Relaxed point defects in Ag3Sn5P6 (I-42m)

Each is one defect in a periodic cell, named by the atoms that it adds and removes. Nearby atoms may have rearranged, and its site needn't be the most stable one. Unless it was free, the lattice is the bulk crystal's, which may come from another functional.

One Ag vacancy (Ag17P36Sn30), relaxed in r2SCAN:
83
Lattice="-11.0421 0 0 0 11.0421 0 16.5631 -16.5631 -16.2344" pbc="T T T"
Ag 14.474 -16.476 -16.169
Ag 5.521 -14.495 -16.23
Sn 11.04 -13.793 -16.229
Sn 13.803 -11.041 -16.209
Sn 11.041 -8.297 -16.229
P 6.884 -12.676 -14.908
P 15.236 -9.408 -14.944
P 12.683 -6.887 -14.912
P 9.426 -4.164 -14.896
P 12.382 -12.396 -14.612
P 9.666 -9.679 -14.618
Ag 5.568 -5.552 -14.27
Sn 7.855 -7.86 -13.96
Sn 14.18 -14.195 -13.928
Sn 5.501 -11.045 -13.542
Sn 11.049 -5.537 -13.52
Sn 2.404 -8.7 -13.148
Sn 8.672 -2.371 -13.117
Ag 11.023 -11.042 -12.861
P 4.191 -6.878 -12.463
P 6.88 -4.179 -12.432
P 7.147 -9.682 -12.164
P 9.668 -7.165 -12.156
P 1.361 -3.905 -12.13
P 3.897 -1.376 -12.132
Ag 11.057 -8.967 -10.854
Ag 2.068 -11.032 -10.848
Ag 8.957 -11.037 -10.834
Sn 5.527 -8.276 -10.83
Sn 2.79 -5.537 -10.829
Sn 8.279 -5.527 -10.818
Sn 5.529 -2.785 -10.813
Ag 11.03 -2.068 -10.832
P 3.89 -9.685 -9.503
P 1.367 -7.158 -9.499
P -1.355 -3.895 -9.492
P 7.148 -1.362 -9.488
P 6.873 -6.879 -9.201
P 4.172 -4.183 -9.194
Ag -0.012 0.008 -8.815
Sn 8.669 -8.681 -8.519
Sn 2.367 -2.381 -8.519
Sn 0.007 -5.526 -8.113
Sn 5.511 -0.004 -8.109
Sn -3.151 -3.159 -7.703
Sn 3.15 3.14 -7.704
Ag 5.529 -5.517 -7.407
P -1.355 -1.357 -7.022
P 1.345 1.338 -7.028
P 1.628 -4.164 -6.719
P 4.151 -1.637 -6.724
P -4.169 1.626 -6.73
P -1.63 4.158 -6.734
Ag -5.537 -3.445 -5.371
Sn -0.009 -2.755 -5.393
Sn -2.761 -0.006 -5.404
Sn 2.727 -0.016 -5.394
Sn -0.01 2.736 -5.409
Ag -5.509 3.452 -5.387
Ag -3.438 5.527 -5.389
Ag 3.451 5.531 -5.375
P -4.15 -1.644 -4.068
P 4.156 1.615 -4.092
P 1.621 4.145 -4.091
P -1.628 6.882 -4.059
P 1.328 -1.357 -3.76
P -1.361 1.342 -3.79
Ag -5.504 5.523 -3.362
Sn -3.153 3.15 -3.106
Sn 3.114 7.862 -3.075
Sn -5.531 -0.016 -2.704
Sn 0.017 5.518 -2.682
Sn -8.663 2.368 -2.295
Sn -2.335 8.704 -2.264
Ag -0.05 -0.033 -1.954
P -6.864 4.166 -1.613
P -4.147 6.885 -1.606
P -3.909 1.358 -1.328
P -1.365 3.887 -1.316
P -9.718 7.155 -1.279
P -7.164 9.675 -1.312
Ag -8.956 0.086 -0.056
Sn -8.284 5.522 -0.015
